Relaxed structures from a DFT study of SiF3 adsorbed on Ir(111)

They can include metastable forms and reference structures, such as a clean host or a free molecule. Learned potentials proposed many of the starting structures, and made any amorphous part.

A slab (F3Ir96Si), relaxed in rev-vdW-DF2 with the first 64 atoms held:
100
Lattice="10.9144 0 0 -5.4572 9.4522 0 0 0 27.5" pbc="T T F"
Ir 1.364 0.788 6
Ir 4.093 0.788 6
Ir 6.822 0.788 6
Ir 9.55 0.788 6
Ir 0 3.151 6
Ir 2.729 3.151 6
Ir 5.457 3.151 6
Ir 8.186 3.151 6
Ir -1.364 5.514 6
Ir 1.364 5.514 6
Ir 4.093 5.514 6
Ir 6.822 5.514 6
Ir -2.729 7.877 6
Ir 0 7.877 6
Ir 2.729 7.877 6
Ir 5.457 7.877 6
Ir 0 0 8.228
Ir 2.729 0 8.228
Ir 5.457 0 8.228
Ir 8.186 0 8.228
Ir -1.364 2.363 8.228
Ir 1.364 2.363 8.228
Ir 4.093 2.363 8.228
Ir 6.822 2.363 8.228
Ir -2.729 4.726 8.228
Ir 0 4.726 8.228
Ir 2.729 4.726 8.228
Ir 5.457 4.726 8.228
Ir -4.093 7.089 8.228
Ir -1.364 7.089 8.228
Ir 1.364 7.089 8.228
Ir 4.093 7.089 8.228
Ir 0 1.575 10.456
Ir 2.729 1.575 10.456
Ir 5.457 1.575 10.456
Ir 8.186 1.575 10.456
Ir -1.364 3.938 10.456
Ir 1.364 3.938 10.456
Ir 4.093 3.938 10.456
Ir 6.822 3.938 10.456
Ir -2.729 6.301 10.456
Ir 0 6.301 10.456
Ir 2.729 6.301 10.456
Ir 5.457 6.301 10.456
Ir -4.093 8.665 10.456
Ir -1.364 8.665 10.456
Ir 1.364 8.665 10.456
Ir 4.093 8.665 10.456
Ir 1.364 0.788 12.684
Ir 4.093 0.788 12.684
Ir 6.822 0.788 12.684
Ir 9.55 0.788 12.684
Ir 0 3.151 12.684
Ir 2.729 3.151 12.684
Ir 5.457 3.151 12.684
Ir 8.186 3.151 12.684
Ir -1.364 5.514 12.684
Ir 1.364 5.514 12.684
Ir 4.093 5.514 12.684
Ir 6.822 5.514 12.684
Ir -2.729 7.877 12.684
Ir 0 7.877 12.684
Ir 2.729 7.877 12.684
Ir 5.457 7.877 12.684
Ir 2.739 0.001 14.9
Ir 5.462 0.007 14.906
Ir 8.185 0 14.899
Ir 1.375 2.359 14.908
Ir 4.104 2.357 14.906
Ir 6.819 2.355 14.906
Ir 9.548 2.359 14.905
Ir 0.004 4.724 14.899
Ir 2.736 4.719 14.906
Ir 5.462 4.717 14.9
Ir 8.185 4.717 14.906
Ir -4.088 7.086 14.9
Ir -1.356 7.094 14.904
Ir 1.367 7.094 14.908
Ir 4.097 7.086 14.9
Ir -5.453 9.45 14.9
Ir 0.012 1.567 17.083
Ir 2.728 1.568 17.082
Ir 8.211 1.568 17.082
Ir -1.35 3.932 17.083
Ir 1.373 3.934 17.084
Ir 4.1 3.942 17.082
Ir 6.839 3.942 17.081
Ir -2.716 6.295 17.084
Ir 0.012 6.292 17.083
Ir 2.743 6.293 17.083
Ir 5.471 6.297 17.081
Ir -1.359 8.648 17.081
Ir 1.384 8.645 17.082
Ir -4.082 8.655 17.081
Ir 4.106 8.657 17.082
Ir 5.469 1.569 17.194
Si 5.482 1.562 19.525
F 6.21 0.283 20.163
F 4.016 1.572 20.177
F 6.23 2.828 20.167

A slab (F3Ir96Si), relaxed in rev-vdW-DF2 with the first 64 atoms held:
100
Lattice="10.9144 0 0 -5.4572 9.4522 0 0 0 27.5" pbc="T T F"
Ir 1.364 0.788 6
Ir 4.093 0.788 6
Ir 6.822 0.788 6
Ir 9.55 0.788 6
Ir 0 3.151 6
Ir 2.729 3.151 6
Ir 5.457 3.151 6
Ir 8.186 3.151 6
Ir -1.364 5.514 6
Ir 1.364 5.514 6
Ir 4.093 5.514 6
Ir 6.822 5.514 6
Ir -2.729 7.877 6
Ir 0 7.877 6
Ir 2.729 7.877 6
Ir 5.457 7.877 6
Ir 0 0 8.228
Ir 2.729 0 8.228
Ir 5.457 0 8.228
Ir 8.186 0 8.228
Ir -1.364 2.363 8.228
Ir 1.364 2.363 8.228
Ir 4.093 2.363 8.228
Ir 6.822 2.363 8.228
Ir -2.729 4.726 8.228
Ir 0 4.726 8.228
Ir 2.729 4.726 8.228
Ir 5.457 4.726 8.228
Ir -4.093 7.089 8.228
Ir -1.364 7.089 8.228
Ir 1.364 7.089 8.228
Ir 4.093 7.089 8.228
Ir 0 1.575 10.456
Ir 2.729 1.575 10.456
Ir 5.457 1.575 10.456
Ir 8.186 1.575 10.456
Ir -1.364 3.938 10.456
Ir 1.364 3.938 10.456
Ir 4.093 3.938 10.456
Ir 6.822 3.938 10.456
Ir -2.729 6.301 10.456
Ir 0 6.301 10.456
Ir 2.729 6.301 10.456
Ir 5.457 6.301 10.456
Ir -4.093 8.665 10.456
Ir -1.364 8.665 10.456
Ir 1.364 8.665 10.456
Ir 4.093 8.665 10.456
Ir 1.364 0.788 12.684
Ir 4.093 0.788 12.684
Ir 6.822 0.788 12.684
Ir 9.55 0.788 12.684
Ir 0 3.151 12.684
Ir 2.729 3.151 12.684
Ir 5.457 3.151 12.684
Ir 8.186 3.151 12.684
Ir -1.364 5.514 12.684
Ir 1.364 5.514 12.684
Ir 4.093 5.514 12.684
Ir 6.822 5.514 12.684
Ir -2.729 7.877 12.684
Ir 0 7.877 12.684
Ir 2.729 7.877 12.684
Ir 5.457 7.877 12.684
Ir 1.368 2.361 14.899
Ir 4.101 2.356 14.908
Ir 6.826 2.354 14.9
Ir 9.55 2.354 14.904
Ir -2.724 4.723 14.9
Ir 0.008 4.731 14.906
Ir 2.731 4.73 14.905
Ir 5.461 4.723 14.9
Ir -4.089 7.087 14.9
Ir -1.354 7.089 14.9
Ir 1.37 7.096 14.906
Ir 4.092 7.09 14.899
Ir -2.719 9.45 14.906
Ir 0.01 9.446 14.906
Ir 2.725 9.444 14.906
Ir 5.455 9.447 14.907
Ir 0.014 1.569 17.082
Ir 2.737 1.57 17.084
Ir 5.463 1.58 17.081
Ir 8.203 1.579 17.08
Ir -1.353 3.93 17.084
Ir 1.377 3.929 17.082
Ir 4.106 3.932 17.082
Ir 6.835 3.934 17.081
Ir -2.718 6.292 17.081
Ir 0.005 6.284 17.08
Ir 2.748 6.283 17.082
Ir 5.47 6.294 17.082
Ir -4.078 8.656 17.082
Ir -1.364 8.657 17.082
Ir 4.119 8.657 17.082
Ir 1.376 8.658 17.193
Si 1.388 8.651 19.523
F 6.109 0.468 20.173
F 0.659 7.375 20.166
F 2.859 8.655 20.163

A slab (F3Ir96Si), relaxed in rev-vdW-DF2 with the first 64 atoms held:
100
Lattice="10.9144 0 0 -5.4572 9.4522 0 0 0 27.5" pbc="T T F"
Ir 1.364 0.788 6
Ir 4.093 0.788 6
Ir 6.822 0.788 6
Ir 9.55 0.788 6
Ir 0 3.151 6
Ir 2.729 3.151 6
Ir 5.457 3.151 6
Ir 8.186 3.151 6
Ir -1.364 5.514 6
Ir 1.364 5.514 6
Ir 4.093 5.514 6
Ir 6.822 5.514 6
Ir -2.729 7.877 6
Ir 0 7.877 6
Ir 2.729 7.877 6
Ir 5.457 7.877 6
Ir 0 0 8.228
Ir 2.729 0 8.228
Ir 5.457 0 8.228
Ir 8.186 0 8.228
Ir -1.364 2.363 8.228
Ir 1.364 2.363 8.228
Ir 4.093 2.363 8.228
Ir 6.822 2.363 8.228
Ir -2.729 4.726 8.228
Ir 0 4.726 8.228
Ir 2.729 4.726 8.228
Ir 5.457 4.726 8.228
Ir -4.093 7.089 8.228
Ir -1.364 7.089 8.228
Ir 1.364 7.089 8.228
Ir 4.093 7.089 8.228
Ir 0 1.575 10.456
Ir 2.729 1.575 10.456
Ir 5.457 1.575 10.456
Ir 8.186 1.575 10.456
Ir -1.364 3.938 10.456
Ir 1.364 3.938 10.456
Ir 4.093 3.938 10.456
Ir 6.822 3.938 10.456
Ir -2.729 6.301 10.456
Ir 0 6.301 10.456
Ir 2.729 6.301 10.456
Ir 5.457 6.301 10.456
Ir -4.093 8.665 10.456
Ir -1.364 8.665 10.456
Ir 1.364 8.665 10.456
Ir 4.093 8.665 10.456
Ir 1.364 0.788 12.684
Ir 4.093 0.788 12.684
Ir 6.822 0.788 12.684
Ir 9.55 0.788 12.684
Ir 0 3.151 12.684
Ir 2.729 3.151 12.684
Ir 5.457 3.151 12.684
Ir 8.186 3.151 12.684
Ir -1.364 5.514 12.684
Ir 1.364 5.514 12.684
Ir 4.093 5.514 12.684
Ir 6.822 5.514 12.684
Ir -2.729 7.877 12.684
Ir 0 7.877 12.684
Ir 2.729 7.877 12.684
Ir 5.457 7.877 12.684
Ir -1.359 2.354 14.9
Ir 1.364 2.354 14.906
Ir 4.097 2.361 14.899
Ir 6.829 2.356 14.906
Ir -2.724 4.723 14.9
Ir 0.005 4.723 14.9
Ir 2.737 4.731 14.904
Ir 5.46 4.731 14.907
Ir -4.094 7.09 14.899
Ir -1.36 7.087 14.9
Ir 1.374 7.09 14.9
Ir 4.098 7.096 14.906
Ir -2.731 9.448 14.905
Ir 0.011 9.448 14.908
Ir 2.74 9.446 14.906
Ir 5.455 9.444 14.906
Ir 0.018 1.579 17.08
Ir 2.743 1.569 17.082
Ir 5.466 1.571 17.084
Ir 8.193 1.579 17.082
Ir -1.351 3.934 17.081
Ir 1.378 3.932 17.084
Ir 4.106 3.929 17.082
Ir 6.836 3.929 17.082
Ir -2.716 6.294 17.082
Ir 0.011 6.292 17.081
Ir 2.734 6.285 17.08
Ir 5.477 6.282 17.082
Ir -4.067 8.656 17.082
Ir -1.353 8.656 17.082
Ir 1.363 8.657 17.081
Ir 4.105 8.658 17.193
Si 4.115 8.647 19.524
F 10.351 0.44 20.171
F 4.81 7.349 20.163
F 2.648 8.692 20.174

A slab (F3Ir96Si), relaxed in rev-vdW-DF2 with the first 64 atoms held:
100
Lattice="10.9144 0 0 -5.4572 9.4522 0 0 0 27.5" pbc="T T F"
Ir 1.364 0.788 6
Ir 4.093 0.788 6
Ir 6.822 0.788 6
Ir 9.55 0.788 6
Ir 0 3.151 6
Ir 2.729 3.151 6
Ir 5.457 3.151 6
Ir 8.186 3.151 6
Ir -1.364 5.514 6
Ir 1.364 5.514 6
Ir 4.093 5.514 6
Ir 6.822 5.514 6
Ir -2.729 7.877 6
Ir 0 7.877 6
Ir 2.729 7.877 6
Ir 5.457 7.877 6
Ir 0 0 8.228
Ir 2.729 0 8.228
Ir 5.457 0 8.228
Ir 8.186 0 8.228
Ir -1.364 2.363 8.228
Ir 1.364 2.363 8.228
Ir 4.093 2.363 8.228
Ir 6.822 2.363 8.228
Ir -2.729 4.726 8.228
Ir 0 4.726 8.228
Ir 2.729 4.726 8.228
Ir 5.457 4.726 8.228
Ir -4.093 7.089 8.228
Ir -1.364 7.089 8.228
Ir 1.364 7.089 8.228
Ir 4.093 7.089 8.228
Ir 0 1.575 10.456
Ir 2.729 1.575 10.456
Ir 5.457 1.575 10.456
Ir 8.186 1.575 10.456
Ir -1.364 3.938 10.456
Ir 1.364 3.938 10.456
Ir 4.093 3.938 10.456
Ir 6.822 3.938 10.456
Ir -2.729 6.301 10.456
Ir 0 6.301 10.456
Ir 2.729 6.301 10.456
Ir 5.457 6.301 10.456
Ir -4.093 8.665 10.456
Ir -1.364 8.665 10.456
Ir 1.364 8.665 10.456
Ir 4.093 8.665 10.456
Ir 1.364 0.788 12.684
Ir 4.093 0.788 12.684
Ir 6.822 0.788 12.684
Ir 9.55 0.788 12.684
Ir 0 3.151 12.684
Ir 2.729 3.151 12.684
Ir 5.457 3.151 12.684
Ir 8.186 3.151 12.684
Ir -1.364 5.514 12.684
Ir 1.364 5.514 12.684
Ir 4.093 5.514 12.684
Ir 6.822 5.514 12.684
Ir -2.729 7.877 12.684
Ir 0 7.877 12.684
Ir 2.729 7.877 12.684
Ir 5.457 7.877 12.684
Ir 5.465 0.005 14.906
Ir 8.189 0.004 14.905
Ir -1.365 2.364 14.899
Ir 1.369 2.361 14.9
Ir 4.103 2.363 14.9
Ir 6.827 2.37 14.906
Ir -0.003 4.721 14.908
Ir 2.739 4.723 14.906
Ir 5.468 4.72 14.906
Ir 8.182 4.718 14.906
Ir -4.088 7.08 14.9
Ir -1.364 7.08 14.904
Ir 1.368 7.087 14.899
Ir 4.101 7.082 14.908
Ir -5.453 9.449 14.9
Ir -2.724 9.449 14.899
Ir 0.013 1.568 17.082
Ir 2.739 1.566 17.081
Ir 5.462 1.558 17.081
Ir 8.205 1.557 17.082
Ir -1.338 3.931 17.082
Ir 1.379 3.93 17.082
Ir 4.093 3.931 17.082
Ir -2.712 6.305 17.081
Ir 0.014 6.295 17.082
Ir 2.737 6.297 17.084
Ir 5.463 6.306 17.081
Ir -4.08 8.66 17.081
Ir -1.353 8.656 17.084
Ir 1.377 8.655 17.082
Ir 4.106 8.659 17.082
Ir 6.833 3.932 17.194
Si 6.85 3.925 19.525
F 6.136 2.64 20.169
F 8.323 3.942 20.16
F 6.103 5.185 20.177

A slab (F3Ir96Si), relaxed in rev-vdW-DF2 with the first 64 atoms held:
100
Lattice="10.9144 0 0 -5.4572 9.4522 0 0 0 27.5" pbc="T T F"
Ir 1.364 0.788 6
Ir 4.093 0.788 6
Ir 6.822 0.788 6
Ir 9.55 0.788 6
Ir 0 3.151 6
Ir 2.729 3.151 6
Ir 5.457 3.151 6
Ir 8.186 3.151 6
Ir -1.364 5.514 6
Ir 1.364 5.514 6
Ir 4.093 5.514 6
Ir 6.822 5.514 6
Ir -2.729 7.877 6
Ir 0 7.877 6
Ir 2.729 7.877 6
Ir 5.457 7.877 6
Ir 0 0 8.228
Ir 2.729 0 8.228
Ir 5.457 0 8.228
Ir 8.186 0 8.228
Ir -1.364 2.363 8.228
Ir 1.364 2.363 8.228
Ir 4.093 2.363 8.228
Ir 6.822 2.363 8.228
Ir -2.729 4.726 8.228
Ir 0 4.726 8.228
Ir 2.729 4.726 8.228
Ir 5.457 4.726 8.228
Ir -4.093 7.089 8.228
Ir -1.364 7.089 8.228
Ir 1.364 7.089 8.228
Ir 4.093 7.089 8.228
Ir 0 1.575 10.456
Ir 2.729 1.575 10.456
Ir 5.457 1.575 10.456
Ir 8.186 1.575 10.456
Ir -1.364 3.938 10.456
Ir 1.364 3.938 10.456
Ir 4.093 3.938 10.456
Ir 6.822 3.938 10.456
Ir -2.729 6.301 10.456
Ir 0 6.301 10.456
Ir 2.729 6.301 10.456
Ir 5.457 6.301 10.456
Ir -4.093 8.665 10.456
Ir -1.364 8.665 10.456
Ir 1.364 8.665 10.456
Ir 4.093 8.665 10.456
Ir 1.364 0.788 12.684
Ir 4.093 0.788 12.684
Ir 6.822 0.788 12.684
Ir 9.55 0.788 12.684
Ir 0 3.151 12.684
Ir 2.729 3.151 12.684
Ir 5.457 3.151 12.684
Ir 8.186 3.151 12.684
Ir -1.364 5.514 12.684
Ir 1.364 5.514 12.684
Ir 4.093 5.514 12.684
Ir 6.822 5.514 12.684
Ir -2.729 7.877 12.684
Ir 0 7.877 12.684
Ir 2.729 7.877 12.684
Ir 5.457 7.877 12.684
Ir 2.739 0.001 14.9
Ir 5.462 0.006 14.906
Ir 8.184 0.001 14.899
Ir 1.375 2.359 14.908
Ir 4.104 2.357 14.906
Ir 6.818 2.354 14.906
Ir 9.548 2.358 14.905
Ir 0.004 4.724 14.899
Ir 2.736 4.719 14.906
Ir 5.462 4.717 14.9
Ir 8.185 4.717 14.906
Ir -4.088 7.086 14.899
Ir -1.356 7.094 14.904
Ir 1.368 7.094 14.908
Ir 4.097 7.086 14.9
Ir -5.453 9.45 14.9
Ir 0.012 1.567 17.082
Ir 2.728 1.567 17.082
Ir 8.211 1.567 17.082
Ir -1.35 3.932 17.083
Ir 1.373 3.934 17.084
Ir 4.1 3.942 17.082
Ir 6.839 3.942 17.081
Ir -2.715 6.295 17.084
Ir 0.012 6.292 17.082
Ir 2.743 6.292 17.083
Ir 5.471 6.297 17.081
Ir -1.359 8.648 17.081
Ir 1.384 8.645 17.082
Ir -4.082 8.655 17.081
Ir 4.106 8.657 17.082
Ir 5.469 1.569 17.194
Si 5.484 1.558 19.525
F 6.192 0.267 20.162
F 4.019 1.59 20.178
F 6.252 2.812 20.169
